Relaxed point defects in Mg4Se3S (R3m)

Each is one defect in a periodic cell, named by the atoms that it adds and removes. Nearby atoms may have rearranged, and its site needn't be the most stable one. Unless it was free, the lattice is the bulk crystal's, which may come from another functional.

Ir in place of one Mg atom (IrMg27S7Se21, charge +1, atomic moments summing to 1.5 μB), loosely relaxed in r2SCAN+rVV10:
56
Lattice="-10.3502 -3.5854 0 -8.2802 7.1708 0 -2.07 -1.1951 -13.5403" pbc="T T T"
Mg -14.482 -1.187 -13.526
Mg -6.223 -1.186 -13.538
Mg -16.546 2.412 -13.477
Mg -12.403 2.402 -13.474
Mg -8.279 2.417 -13.485
S -10.356 -3.578 -12.82
S -16.538 0.017 -12.791
S -12.408 0.002 -12.803
S -8.287 0.016 -12.808
S -4.147 0.002 -12.821
S -14.465 3.614 -12.753
S -10.356 3.621 -12.748
Mg -10.354 -3.564 -10.389
Mg -16.517 0.047 -10.359
Mg -12.407 0.034 -10.364
Mg -8.305 0.051 -10.37
Mg -4.146 0.119 -10.4
Mg -14.509 3.637 -10.31
Mg -10.322 3.644 -10.311
Se -12.409 -2.36 -9.483
Se -8.309 -2.341 -9.482
Se -6.222 1.239 -9.48
Se -8.238 4.815 -9.464
Se -14.453 1.249 -9.425
Se -10.367 1.258 -9.438
Se -12.418 4.918 -9.358
Mg -12.461 -2.439 -6.943
Mg -8.409 -2.448 -6.947
Mg -14.511 1.229 -6.871
Mg -10.35 1.208 -6.891
Mg -6.15 1.154 -6.941
Mg -8.184 4.635 -6.932
Ir -12.423 4.742 -6.886
Se -6.208 -1.345 -6.099
Se -10.344 5.812 -6.092
Se -14.472 -1.195 -5.999
Se -10.427 -1.203 -6.011
Se -8.232 2.277 -5.98
Se -16.594 2.375 -5.97
Se -12.42 2.507 -5.885
Mg -6.198 -1.26 -3.444
Mg -10.365 -1.22 -3.439
Mg -16.582 2.363 -3.398
Mg -8.26 2.352 -3.406
Mg -4.157 2.378 -3.421
Mg -10.377 5.91 -3.435
Mg -12.42 2.398 -3.273
Se -10.391 -3.612 -2.581
Se -8.268 -0.052 -2.589
Se -12.426 -0.021 -2.554
Se -4.149 -0.031 -2.586
Se -14.517 3.566 -2.503
Se -10.315 3.559 -2.502
Se -6.213 3.57 -2.514
Mg -10.356 -3.578 -0.003
Mg -8.272 0.001 -0.008

Ir in place of one Mg atom (IrMg27S7Se21, charge +3), loosely relaxed in r2SCAN+rVV10:
56
Lattice="-10.3502 -3.5854 0 -8.2802 7.1708 0 -2.07 -1.1951 -13.5403" pbc="T T T"
Mg -14.503 -1.214 -13.527
Mg -6.239 -1.184 -13.483
Mg -2.075 -1.192 -13.528
Mg -16.558 2.37 -13.51
Mg -12.419 2.361 -13.49
Mg -8.301 2.401 -13.496
S -10.343 -3.597 -12.837
S -16.562 -0.011 -12.805
S -12.426 -0.031 -12.833
S -8.308 0.007 -12.814
S -4.15 -0.031 -12.78
S -14.474 3.59 -12.781
S -10.39 3.609 -12.762
Mg -10.338 -3.592 -10.417
Mg -16.565 -0.015 -10.39
Mg -12.43 -0.042 -10.416
Mg -8.315 0.004 -10.401
Mg -4.158 0.125 -10.382
Mg -14.626 3.488 -10.379
Mg -10.233 3.522 -10.366
Se -12.406 -2.426 -9.481
Se -8.289 -2.37 -9.474
Se -14.482 1.152 -9.46
Se -10.394 1.177 -9.48
Se -6.245 1.183 -9.46
Se -8.266 4.794 -9.456
Se -12.443 4.761 -9.242
Mg -8.384 -2.449 -6.965
Mg -12.459 -2.283 -6.979
Mg -10.258 1.141 -6.977
Mg -14.653 1.224 -6.951
Mg -6.126 1.335 -6.955
Mg -8.249 4.646 -6.945
Ir -12.452 4.745 -6.885
Se -6.057 -1.256 -6.052
Se -12.437 2.529 -6.054
Se -10.54 5.871 -6.06
Se -10.383 -1.201 -5.999
Se -14.447 -1.115 -5.957
Se -8.257 2.305 -5.975
Se -16.668 2.402 -5.972
Mg -10.366 -1.206 -3.42
Mg -16.608 2.369 -3.391
Mg -8.249 2.365 -3.391
Mg -4.165 2.437 -3.37
Mg -6.171 -1.22 -3.261
Mg -12.415 2.407 -3.261
Mg -10.406 5.947 -3.266
Se -10.393 -3.588 -2.578
Se -12.414 0.003 -2.569
Se -8.276 -0.036 -2.605
Se -14.518 3.558 -2.558
Se -4.146 0.042 -2.526
Se -10.321 3.561 -2.538
Se -6.233 3.596 -2.515
Mg -8.281 -0.016 -0.011

Ir in place of one Mg atom (IrMg27S7Se21, charge -1, atomic moments summing to 1.6 μB), loosely relaxed in r2SCAN+rVV10:
56
Lattice="-10.3502 -3.5854 0 -8.2802 7.1708 0 -2.07 -1.1951 -13.5403" pbc="T T T"
Mg -14.487 -1.205 -13.522
Mg -10.376 -1.212 -13.52
Mg -2.115 -1.209 -13.518
Mg -6.197 -1.134 -13.491
Mg -12.372 2.392 -13.49
Mg -8.299 2.356 -13.519
Mg -16.564 2.382 -13.199
S -14.42 3.639 -12.927
S -10.443 -3.574 -12.822
S -16.582 -0.097 -12.83
S -12.428 0.008 -12.792
S -8.308 -0.023 -12.783
S -4.136 0.02 -12.773
S -10.327 3.583 -12.769
Ir -15.264 3.105 -10.839
Mg -10.225 -3.642 -10.395
Mg -16.55 0.138 -10.403
Mg -4.134 -0.067 -10.296
Mg -12.408 -0.025 -10.343
Mg -8.231 0.021 -10.333
Mg -10.465 3.627 -10.297
Se -12.368 -2.425 -9.488
Se -10.339 1.188 -9.453
Se -6.181 1.269 -9.472
Se -12.571 4.728 -9.493
Se -8.235 -2.389 -9.439
Se -14.466 1.202 -9.42
Se -8.326 4.754 -9.428
Mg -12.396 4.803 -6.988
Mg -12.368 -2.385 -6.937
Mg -8.189 -2.38 -6.873
Mg -10.339 1.217 -6.891
Mg -6.172 1.215 -6.917
Mg -14.442 1.257 -6.855
Mg -8.25 4.805 -6.88
Se -14.435 -1.167 -6.03
Se -10.296 -1.187 -6.024
Se -6.15 -1.161 -5.954
Se -16.527 2.412 -5.953
Se -8.249 2.403 -6.008
Se -10.331 5.993 -6.008
Se -12.377 2.439 -5.948
Mg -10.33 -1.194 -3.454
Mg -8.269 2.393 -3.451
Mg -4.119 2.397 -3.46
Mg -6.18 -1.225 -3.378
Mg -16.515 2.415 -3.371
Mg -12.434 2.431 -3.371
Mg -10.347 5.978 -3.446
Se -10.352 -3.582 -2.552
Se -12.397 0.004 -2.56
Se -8.267 0.008 -2.552
Se -6.198 3.578 -2.555
Se -4.115 0.025 -2.532
Se -10.319 3.597 -2.529
Se -14.482 3.592 -2.398

Ir in place of one Mg atom (IrMg27S7Se21, charge -3), relaxed in r2SCAN+rVV10:
56
Lattice="-10.3502 -3.5854 0 -8.2802 7.1708 0 -2.07 -1.1951 -13.5403" pbc="T T T"
Mg -14.549 -1.167 -13.473
Mg -10.38 -1.212 -13.528
Mg -2.26 -1.184 -13.532
Mg -12.273 2.293 -13.523
Mg -8.254 2.509 -13.529
Mg -6.411 -1.33 -13.083
Mg -16.512 2.644 -13.075
S -14.251 3.475 -13.013
S -10.568 -3.582 -12.943
S -8.429 0.166 -12.936
S -12.43 -0.056 -12.79
S -4.257 0.042 -12.77
S -16.567 0.072 -12.766
S -10.319 3.627 -12.8
Ir -15.4 4.128 -11.067
Mg -9.876 -3.578 -10.573
Mg -8.051 -0.428 -10.574
Mg -4.071 -0.062 -10.314
Mg -16.506 0.002 -10.306
Mg -12.45 0.008 -10.3
Mg -10.419 3.58 -10.317
Se -12.27 -2.451 -9.566
Se -10.236 1.121 -9.581
Se -6.203 1.143 -9.517
Se -14.494 1.29 -9.526
Se -12.549 4.714 -9.547
Se -8.275 4.795 -9.513
Se -8.349 -2.355 -9.029
Mg -12.359 -2.429 -7.025
Mg -6.167 1.143 -6.973
Mg -14.456 1.172 -7.023
Mg -10.32 1.153 -7.035
Mg -12.407 4.742 -7.044
Mg -8.243 4.805 -6.966
Mg -8.187 -2.428 -6.592
Se -8.245 2.373 -6.084
Se -14.436 -1.23 -6.039
Se -10.354 -1.192 -5.953
Se -12.383 2.363 -6.025
Se -10.339 5.953 -6.028
Se -6.085 -1.185 -5.88
Se -16.509 2.296 -5.901
Mg -4.132 2.33 -3.452
Mg -8.253 2.381 -3.515
Mg -10.391 -1.18 -3.402
Mg -12.468 2.432 -3.431
Mg -10.428 5.976 -3.44
Mg -6.13 -1.205 -3.31
Mg -16.518 2.415 -3.344
Se -10.397 -3.598 -2.583
Se -8.28 0.002 -2.588
Se -10.312 3.557 -2.601
Se -6.194 3.58 -2.581
Se -12.456 0.03 -2.535
Se -4.12 0.026 -2.391
Se -14.486 3.601 -2.394

Ir in place of one Mg atom (IrMg27S7Se21, charge -2, atomic moments summing to 0.8 μB), loosely relaxed in r2SCAN+rVV10:
56
Lattice="-10.3502 -3.5854 0 -8.2802 7.1708 0 -2.07 -1.1951 -13.5403" pbc="T T T"
Mg -8.277 2.337 -13.47
Mg -12.308 2.541 -13.491
Ir -12.418 -3.643 -13.303
S -10.103 -3.609 -12.853
S -4.392 -0.052 -12.866
S -16.442 -0.126 -12.847
S -8.429 -0.072 -12.839
S -14.493 3.567 -12.809
S -10.255 3.553 -12.772
S -12.438 0.206 -12.745
Mg -10.433 -3.655 -10.488
Mg -4.053 -0.066 -10.504
Mg -16.536 -0.06 -10.428
Mg -8.301 -0.059 -10.421
Mg -10.319 3.547 -10.411
Mg -14.509 3.589 -10.372
Mg -12.414 0.043 -10.339
Se -12.421 -2.373 -9.459
Se -8.333 -2.44 -9.46
Se -6.186 1.121 -9.519
Se -12.398 4.749 -9.463
Se -8.246 4.745 -9.454
Se -14.518 1.2 -9.423
Se -10.317 1.169 -9.402
Mg -6.214 1.195 -6.968
Mg -12.411 -2.368 -6.893
Mg -8.314 -2.397 -6.907
Mg -14.53 1.232 -6.86
Mg -10.336 1.169 -6.857
Mg -12.387 4.812 -6.909
Mg -8.276 4.806 -6.902
Se -6.218 -1.193 -6.052
Se -14.508 -1.18 -6.023
Se -12.412 2.412 -6.03
Se -8.262 2.408 -6.017
Se -10.353 -1.206 -5.927
Se -16.593 2.419 -5.906
Se -10.328 6.01 -5.947
Mg -6.245 -1.16 -3.471
Mg -12.388 2.449 -3.461
Mg -8.271 2.457 -3.435
Mg -4.149 2.452 -3.436
Mg -10.353 -1.214 -3.293
Mg -16.645 2.49 -3.279
Mg -10.272 6.1 -3.319
Se -4.18 0.04 -2.618
Se -12.428 0.075 -2.599
Se -8.276 0.075 -2.594
Se -14.462 3.623 -2.597
Se -10.337 3.66 -2.559
Se -6.206 3.632 -2.54
Se -10.356 -3.489 -2.219
Mg -12.093 -0.196 -0.022
Mg -8.637 -0.177 -0.02
Mg -4.323 -0.047 -0.04
Mg -14.399 3.432 -0.018

Ir in place of one Mg atom (IrMg27S7Se21, atomic moments summing to 2.3 μB), loosely relaxed in r2SCAN+rVV10:
56
Lattice="-10.3502 -3.5854 0 -8.2802 7.1708 0 -2.07 -1.1951 -13.5403" pbc="T T T"
Mg -14.49 -1.191 -13.527
Mg -10.348 -1.194 -13.518
Mg -6.208 -1.178 -13.506
Mg -2.07 -1.194 -13.522
Mg -16.572 2.387 -13.504
Mg -12.411 2.387 -13.501
Mg -8.281 2.394 -13.522
S -10.353 -3.581 -12.791
S -16.561 -0.001 -12.795
S -12.42 -0.002 -12.795
S -8.28 0.007 -12.793
S -4.135 0.006 -12.796
S -14.491 3.59 -12.801
S -10.347 3.589 -12.789
Mg -16.579 0.024 -10.354
Mg -12.418 0 -10.355
Mg -8.247 0.004 -10.352
Mg -4.145 0.001 -10.355
Ir -14.488 3.579 -10.417
Mg -10.342 -3.59 -10.349
Mg -10.368 3.561 -10.348
Se -12.417 -2.394 -9.455
Se -8.243 -2.402 -9.469
Se -14.492 1.225 -9.472
Se -10.337 1.17 -9.452
Se -12.454 4.766 -9.467
Se -6.192 1.22 -9.448
Se -8.307 4.78 -9.447
Mg -12.422 -2.404 -6.892
Mg -8.258 -2.411 -6.888
Mg -14.49 1.202 -6.891
Mg -10.347 1.177 -6.888
Mg -6.211 1.193 -6.882
Mg -12.442 4.76 -6.886
Mg -8.29 4.768 -6.883
Se -14.485 -1.193 -6.011
Se -10.339 -1.218 -6.016
Se -6.209 -1.194 -5.986
Se -16.565 2.377 -5.997
Se -12.413 2.376 -5.995
Se -8.284 2.381 -5.99
Se -10.366 5.963 -6.007
Mg -10.345 -1.2 -3.445
Mg -6.209 -1.19 -3.419
Mg -16.555 2.393 -3.43
Mg -12.42 2.391 -3.427
Mg -8.287 2.396 -3.423
Mg -4.14 2.392 -3.441
Mg -10.356 5.976 -3.435
Se -10.35 -3.586 -2.55
Se -12.415 -0.003 -2.554
Se -8.284 0.004 -2.543
Se -4.137 0.006 -2.538
Se -14.486 3.59 -2.535
Se -10.355 3.593 -2.532
Se -6.208 3.588 -2.548

Ir in place of one Mg atom (IrMg27S7Se21, charge +2, atomic moments summing to 0.7 μB), loosely relaxed in r2SCAN+rVV10:
56
Lattice="-10.3502 -3.5854 0 -8.2802 7.1708 0 -2.07 -1.1951 -13.5403" pbc="T T T"
Mg -14.483 -1.195 -13.533
Mg -10.347 -1.189 -13.533
Mg -6.213 -1.181 -13.488
Mg -12.409 2.401 -13.522
Mg -8.273 2.395 -13.505
Mg -16.542 2.384 -13.446
S -10.34 -3.578 -12.817
S -16.54 -0.014 -12.785
S -12.417 0.012 -12.832
S -8.286 0.007 -12.794
S -4.129 -0.005 -12.8
S -10.353 3.613 -12.806
S -14.454 3.605 -12.749
Mg -10.292 -3.563 -10.391
Mg -16.5 -0.018 -10.362
Mg -12.396 0.031 -10.407
Mg -8.275 0.021 -10.366
Mg -4.091 0.119 -10.391
Mg -10.199 3.566 -10.402
Mg -14.496 3.573 -10.322
Se -12.358 -2.358 -9.506
Se -10.348 1.226 -9.466
Se -8.204 4.804 -9.486
Se -8.238 -2.356 -9.439
Se -14.448 1.205 -9.432
Se -6.183 1.177 -9.442
Se -12.297 4.829 -9.354
Mg -12.468 -2.308 -6.991
Mg -8.278 4.646 -6.968
Mg -8.375 -2.433 -6.913
Mg -14.658 1.218 -6.907
Mg -10.369 1.215 -6.934
Mg -6.156 1.197 -6.908
Ir -12.497 4.749 -6.945
Se -10.528 5.876 -6.149
Se -14.483 -1.157 -5.972
Se -10.409 -1.173 -6.011
Se -8.277 2.298 -5.995
Se -16.703 2.389 -5.961
Se -12.52 2.547 -5.969
Se -6.113 -1.329 -5.934
Mg -10.382 -1.201 -3.433
Mg -16.621 2.367 -3.381
Mg -8.281 2.367 -3.416
Mg -4.172 2.404 -3.39
Mg -10.429 5.946 -3.407
Mg -6.21 -1.242 -3.251
Mg -12.462 2.416 -3.282
Se -10.425 -3.594 -2.597
Se -12.437 0.004 -2.567
Se -8.303 -0.023 -2.574
Se -10.351 3.578 -2.564
Se -4.156 0.012 -2.527
Se -14.55 3.547 -2.476
Se -6.24 3.574 -2.525
Mg -10.343 -3.571 -0.009

Ir in place of one Mg atom (IrMg27S7Se21, charge +3), relaxed in HSE06:
56
Lattice="-10.3502 -3.5854 0 -8.2802 7.1708 0 -2.07 -1.1951 -13.5403" pbc="T T T"
Mg -14.504 -1.215 -13.525
Mg -6.238 -1.185 -13.482
Mg -2.075 -1.194 -13.525
Mg -16.559 2.372 -13.502
Mg -12.42 2.362 -13.487
Mg -8.302 2.399 -13.497
S -10.346 -3.597 -12.838
S -16.563 -0.012 -12.811
S -12.428 -0.03 -12.835
S -8.307 0.005 -12.82
S -4.15 -0.032 -12.775
S -14.474 3.59 -12.776
S -10.389 3.607 -12.76
Mg -10.339 -3.591 -10.421
Mg -16.566 -0.014 -10.397
Mg -12.43 -0.041 -10.421
Mg -8.315 0.003 -10.409
Mg -4.159 0.137 -10.379
Mg -14.633 3.485 -10.378
Mg -10.225 3.515 -10.366
Se -12.402 -2.421 -9.482
Se -8.293 -2.368 -9.476
Se -14.482 1.15 -9.464
Se -10.392 1.172 -9.481
Se -6.25 1.186 -9.463
Se -8.263 4.797 -9.46
Se -12.44 4.763 -9.222
Mg -8.39 -2.459 -6.971
Mg -12.462 -2.27 -6.984
Mg -10.246 1.144 -6.982
Mg -14.66 1.224 -6.958
Mg -6.121 1.336 -6.962
Mg -8.244 4.64 -6.952
Ir -12.45 4.751 -6.886
Se -6.038 -1.269 -6.065
Se -12.434 2.55 -6.068
Se -10.557 5.864 -6.07
Se -10.381 -1.197 -5.999
Se -14.447 -1.11 -5.956
Se -8.25 2.305 -5.973
Se -16.671 2.398 -5.97
Mg -10.365 -1.206 -3.415
Mg -16.61 2.367 -3.388
Mg -8.248 2.362 -3.389
Mg -4.166 2.437 -3.368
Mg -6.171 -1.224 -3.252
Mg -12.419 2.411 -3.25
Mg -10.408 5.945 -3.249
Se -10.392 -3.59 -2.576
Se -12.415 0.004 -2.568
Se -8.275 -0.037 -2.601
Se -4.149 0.044 -2.525
Se -14.523 3.555 -2.549
Se -10.319 3.557 -2.534
Se -6.233 3.594 -2.515
Mg -8.284 -0.016 -0.009

Ir in place of one Mg atom (IrMg27S7Se21, charge +2, atomic moments summing to 0.7 μB), relaxed in HSE06:
56
Lattice="-10.3502 -3.5854 0 -8.2802 7.1708 0 -2.07 -1.1951 -13.5403" pbc="T T T"
Mg -14.482 -1.194 -13.531
Mg -10.346 -1.189 -13.53
Mg -6.212 -1.181 -13.487
Mg -16.544 2.384 -13.452
Mg -12.408 2.398 -13.512
Mg -8.271 2.395 -13.507
S -10.341 -3.578 -12.817
S -16.541 -0.012 -12.784
S -12.415 0.009 -12.826
S -8.283 0.008 -12.793
S -4.127 -0.006 -12.795
S -10.349 3.611 -12.805
S -14.456 3.605 -12.75
Mg -10.296 -3.563 -10.392
Mg -16.504 -0.014 -10.361
Mg -12.397 0.026 -10.403
Mg -8.272 0.019 -10.367
Mg -4.095 0.116 -10.387
Mg -10.2 3.562 -10.401
Mg -14.498 3.572 -10.326
Se -12.362 -2.363 -9.498
Se -10.347 1.221 -9.466
Se -8.21 4.806 -9.48
Se -8.24 -2.358 -9.441
Se -14.448 1.206 -9.435
Se -6.185 1.18 -9.439
Se -12.295 4.822 -9.349
Mg -12.476 -2.317 -6.986
Mg -8.286 4.646 -6.965
Ir -12.503 4.757 -6.965
Mg -8.371 -2.435 -6.916
Mg -14.651 1.226 -6.912
Mg -10.361 1.215 -6.938
Mg -6.149 1.202 -6.908
Se -10.558 5.858 -6.149
Se -10.41 -1.176 -6.014
Se -14.479 -1.147 -5.974
Se -8.272 2.296 -5.992
Se -16.701 2.388 -5.966
Se -12.514 2.58 -5.984
Se -6.091 -1.338 -5.938
Mg -10.383 -1.202 -3.431
Mg -16.624 2.365 -3.386
Mg -8.279 2.365 -3.411
Mg -4.17 2.408 -3.391
Mg -10.435 5.94 -3.393
Mg -6.208 -1.239 -3.25
Mg -12.461 2.424 -3.284
Se -10.427 -3.597 -2.601
Se -12.435 0.009 -2.57
Se -8.303 -0.025 -2.573
Se -10.348 3.574 -2.555
Se -4.156 0.017 -2.527
Se -14.553 3.548 -2.484
Se -6.239 3.575 -2.529
Mg -10.342 -3.572 -0.01

Ir in place of one Mg atom (IrMg27S7Se21, charge +1, atomic moments summing to 1.5 μB), relaxed in HSE06:
56
Lattice="-10.3502 -3.5854 0 -8.2802 7.1708 0 -2.07 -1.1951 -13.5403" pbc="T T T"
Mg -14.484 -1.186 -13.524
Mg -6.224 -1.186 -13.536
Mg -16.548 2.412 -13.478
Mg -12.406 2.404 -13.476
Mg -8.28 2.416 -13.489
S -10.358 -3.577 -12.82
S -16.541 0.018 -12.789
S -12.411 0.005 -12.799
S -8.288 0.017 -12.807
S -4.147 0.002 -12.817
S -14.467 3.615 -12.749
S -10.357 3.62 -12.744
Mg -10.355 -3.562 -10.391
Mg -16.521 0.046 -10.358
Mg -12.41 0.036 -10.362
Mg -8.307 0.051 -10.37
Mg -4.147 0.115 -10.395
Mg -14.506 3.638 -10.307
Mg -10.327 3.644 -10.307
Se -12.41 -2.359 -9.481
Se -8.308 -2.341 -9.48
Se -6.223 1.237 -9.477
Se -8.242 4.818 -9.465
Se -14.456 1.249 -9.425
Se -10.368 1.256 -9.435
Se -12.42 4.918 -9.34
Mg -8.397 -2.452 -6.947
Mg -12.461 -2.445 -6.942
Mg -6.148 1.146 -6.938
Mg -14.507 1.229 -6.873
Mg -10.35 1.211 -6.888
Mg -8.194 4.638 -6.933
Ir -12.419 4.746 -6.892
Se -6.187 -1.361 -6.105
Se -10.364 5.8 -6.098
Se -14.47 -1.195 -6.002
Se -10.423 -1.205 -6.013
Se -8.229 2.278 -5.983
Se -16.594 2.37 -5.974
Se -12.421 2.533 -5.896
Mg -6.195 -1.259 -3.444
Mg -10.362 -1.22 -3.438
Mg -16.581 2.362 -3.4
Mg -8.257 2.351 -3.407
Mg -4.153 2.376 -3.422
Mg -10.377 5.909 -3.438
Mg -12.419 2.401 -3.28
Se -10.39 -3.614 -2.582
Se -8.265 -0.052 -2.589
Se -12.424 -0.019 -2.555
Se -4.146 -0.031 -2.584
Se -14.517 3.567 -2.506
Se -10.313 3.56 -2.506
Se -6.21 3.568 -2.519
Mg -10.357 -3.579 -0.002
Mg -8.276 0.004 -0.006

Ir in place of one Mg atom (IrMg27S7Se21, atomic moments summing to 2.3 μB), loosely relaxed in HSE06:
56
Lattice="-10.3502 -3.5854 0 -8.2802 7.1708 0 -2.07 -1.1951 -13.5403" pbc="T T T"
Mg -14.49 -1.196 -13.521
Mg -10.349 -1.193 -13.527
Mg -6.208 -1.189 -13.509
Mg -2.074 -1.192 -13.516
Mg -16.556 2.396 -13.517
Mg -12.42 2.397 -13.513
Mg -8.286 2.398 -13.515
S -10.349 -3.582 -12.795
S -16.559 0.004 -12.794
S -12.419 0.003 -12.797
S -8.281 0.006 -12.792
S -4.139 0.003 -12.775
S -14.486 3.592 -12.777
S -10.354 3.593 -12.774
Mg -10.35 -3.582 -10.351
Mg -16.562 0.004 -10.352
Mg -12.42 0.003 -10.354
Mg -8.281 0.003 -10.348
Mg -4.14 -0.004 -10.325
Mg -14.482 3.593 -10.327
Mg -10.361 3.595 -10.324
Se -12.417 -2.385 -9.458
Se -8.279 -2.386 -9.455
Se -14.489 1.198 -9.459
Se -10.351 1.199 -9.458
Se -6.21 1.201 -9.456
Se -8.279 4.786 -9.455
Se -12.422 4.787 -9.384
Mg -12.431 -2.402 -6.897
Mg -8.267 -2.401 -6.892
Mg -14.499 1.217 -6.896
Mg -10.353 1.199 -6.897
Mg -6.182 1.183 -6.895
Ir -12.422 4.768 -6.878
Mg -8.309 4.759 -6.892
Se -14.48 -1.179 -6.003
Se -10.35 -1.202 -6.013
Se -6.163 -1.222 -6.02
Se -16.583 2.381 -6.003
Se -12.421 2.431 -6.021
Se -8.268 2.369 -6.007
Se -10.403 5.949 -6.019
Mg -10.352 -1.206 -3.443
Mg -6.193 -1.21 -3.443
Mg -16.568 2.384 -3.434
Mg -12.42 2.396 -3.443
Mg -8.28 2.377 -3.439
Mg -4.14 2.39 -3.434
Mg -10.368 5.961 -3.441
Se -12.416 0.003 -2.551
Se -8.271 -0.015 -2.557
Se -10.363 -3.595 -2.548
Se -4.14 0 -2.538
Se -14.491 3.578 -2.545
Se -10.347 3.578 -2.542
Se -6.214 3.581 -2.543

Ir in place of one Mg atom (IrMg27S7Se21, charge -1, atomic moments summing to 1.5 μB), loosely relaxed in HSE06:
56
Lattice="-10.3502 -3.5854 0 -8.2802 7.1708 0 -2.07 -1.1951 -13.5403" pbc="T T T"
Mg -14.485 -1.175 -13.538
Mg -10.353 -1.197 -13.507
Mg -6.2 -1.202 -13.492
Mg -2.08 -1.199 -13.513
Mg -16.58 2.38 -13.509
Mg -12.417 2.402 -13.497
Mg -8.261 2.372 -13.534
S -10.362 -3.586 -12.764
S -16.557 -0.007 -12.767
S -12.417 0.009 -12.769
S -8.277 -0.008 -12.767
S -4.136 0.036 -12.804
S -14.516 3.569 -12.789
S -10.314 3.571 -12.81
Mg -10.312 3.57 -10.351
Mg -10.358 -3.585 -10.311
Mg -16.554 -0.007 -10.311
Mg -12.414 0.011 -10.317
Mg -8.277 -0.011 -10.314
Mg -4.131 0.031 -10.344
Mg -14.502 3.578 -10.327
Se -12.397 4.785 -9.678
Se -12.415 -2.375 -9.428
Se -8.283 -2.395 -9.422
Se -14.488 1.194 -9.428
Se -10.34 1.194 -9.43
Se -6.208 1.191 -9.43
Se -8.267 4.781 -9.432
Ir -12.436 4.786 -7.222
Mg -12.437 -2.474 -6.843
Mg -8.208 -2.363 -6.832
Mg -6.168 1.104 -6.844
Mg -14.451 1.269 -6.84
Mg -10.422 1.253 -6.842
Mg -8.384 4.778 -6.845
Se -6.086 -1.27 -5.982
Se -14.48 -1.167 -6.014
Se -10.355 -1.191 -6.024
Se -16.604 2.382 -6.008
Se -8.261 2.359 -6.01
Se -12.432 2.544 -6.007
Se -10.489 5.902 -6.001
Mg -10.353 -1.198 -3.46
Mg -6.192 -1.211 -3.455
Mg -12.427 2.426 -3.48
Mg -4.124 2.38 -3.456
Mg -10.378 5.958 -3.47
Mg -16.574 2.39 -3.45
Mg -8.29 2.376 -3.449
Se -12.415 0.025 -2.559
Se -6.203 3.573 -2.558
Se -10.368 -3.588 -2.543
Se -8.276 -0.013 -2.531
Se -4.14 0.004 -2.513
Se -14.506 3.576 -2.522
Se -10.347 3.58 -2.52

Ir in place of one Mg atom (IrMg27S7Se21, charge -2, atomic moments summing to 0.8 μB), relaxed in HSE06:
56
Lattice="-10.3502 -3.5854 0 -8.2802 7.1708 0 -2.07 -1.1951 -13.5403" pbc="T T T"
Mg -14.495 -1.261 -13.477
Mg -12.425 2.379 -13.514
Mg -8.309 2.382 -13.521
Mg -6.173 -1.168 -13.416
Mg -2.128 -1.168 -13.42
S -10.336 -3.601 -12.798
S -16.581 -0.011 -12.801
S -12.419 -0.001 -12.819
S -8.311 -0.01 -12.788
S -14.525 3.556 -12.831
S -10.36 3.579 -12.762
S -4.149 0.011 -12.613
Mg -12.423 0.102 -10.375
Mg -14.62 3.524 -10.381
Mg -10.356 -3.571 -10.347
Mg -16.619 0.006 -10.343
Mg -8.321 -0.008 -10.334
Mg -10.399 3.607 -10.285
Mg -4.104 -0.044 -9.836
Se -12.338 -2.256 -9.558
Se -12.564 4.663 -9.592
Se -6.289 1.233 -9.471
Se -8.311 -2.385 -9.432
Se -14.543 1.167 -9.444
Se -10.35 1.217 -9.428
Se -8.317 4.812 -9.426
Ir -3.776 -1.512 -7.404
Mg -12.761 -2.705 -7.051
Mg -6.019 1.02 -6.915
Mg -8.258 -2.344 -6.827
Mg -10.405 1.148 -6.812
Mg -14.38 1.305 -6.832
Mg -8.338 4.706 -6.825
Se -10.47 -1.3 -6.077
Se -6.034 -1.336 -6.076
Se -12.348 2.553 -6.069
Se -14.478 -1.111 -5.99
Se -8.194 2.268 -6.047
Se -16.576 2.38 -6.015
Se -10.264 5.945 -5.752
Mg -12.398 2.362 -3.572
Mg -10.38 -1.238 -3.533
Mg -6.152 -1.219 -3.545
Mg -8.269 2.348 -3.5
Mg -16.576 2.387 -3.459
Mg -4.109 2.392 -3.447
Mg -10.363 5.967 -3.265
Se -8.269 -0.057 -2.601
Se -14.469 3.558 -2.593
Se -10.329 -3.577 -2.452
Se -12.396 -0.005 -2.517
Se -4.167 0.023 -2.457
Se -10.333 3.525 -2.52
Se -6.215 3.572 -2.548
Mg -8.289 -0.025 -0.025
Mg -14.506 3.556 -0.044

Ir in place of one Mg atom (IrMg27S7Se21, charge -3), relaxed in HSE06:
56
Lattice="-10.3502 -3.5854 0 -8.2802 7.1708 0 -2.07 -1.1951 -13.5403" pbc="T T T"
Mg -10.348 -1.225 -13.51
Mg -12.391 2.407 -13.429
S -10.353 -3.62 -12.76
S -16.564 -0.021 -12.799
S -12.406 0.002 -12.758
S -8.275 -0.014 -12.769
S -4.128 0.025 -12.84
S -14.504 3.597 -12.792
S -10.307 3.606 -12.771
Mg -4.118 -0.077 -10.367
Mg -10.359 -3.63 -10.277
Mg -16.634 -0.038 -10.342
Mg -8.308 0.003 -10.293
Mg -12.418 0.085 -10.309
Mg -10.398 3.643 -10.304
Mg -14.452 3.676 -10.316
Se -12.426 -2.321 -9.529
Se -14.58 1.226 -9.545
Se -6.182 1.15 -9.459
Se -8.303 -2.386 -9.405
Se -10.34 1.251 -9.406
Se -8.301 4.748 -9.364
Se -12.416 4.793 -9.401
Mg -12.368 -1.995 -6.958
Mg -14.924 1.254 -6.976
Mg -6.024 0.867 -6.851
Mg -8.262 -2.345 -6.757
Mg -10.383 1.784 -6.745
Mg -8.906 4.531 -6.713
Se -14.567 -1.102 -6.051
Se -2.127 -0.741 -6.122
Se -12.757 2.081 -6.107
Ir -11.598 4.251 -6.061
Se -5.962 -1.503 -6.021
Se -10.266 -0.902 -6.037
Se -7.987 2.214 -5.957
Se -16.943 2.392 -6.018
Mg -12.231 2.796 -3.781
Mg -10.613 5.611 -3.79
Mg -10.406 -1.23 -3.491
Mg -6.172 -1.242 -3.525
Mg -16.603 2.413 -3.483
Mg -4.028 2.425 -3.483
Mg -8.197 2.299 -3.434
Se -10.476 -3.656 -2.626
Se -4.113 -0.006 -2.586
Se -12.372 0.164 -2.615
Se -14.463 3.549 -2.561
Se -8.263 -0.098 -2.521
Se -6.143 3.578 -2.549
Se -10.184 3.502 -2.386
Mg -12.401 0.022 -0.073
Mg -18.639 3.576 -0.085
Mg -4.122 0.001 -0.037
Mg -14.488 3.57 -0.015
Mg -6.212 3.571 -0.001
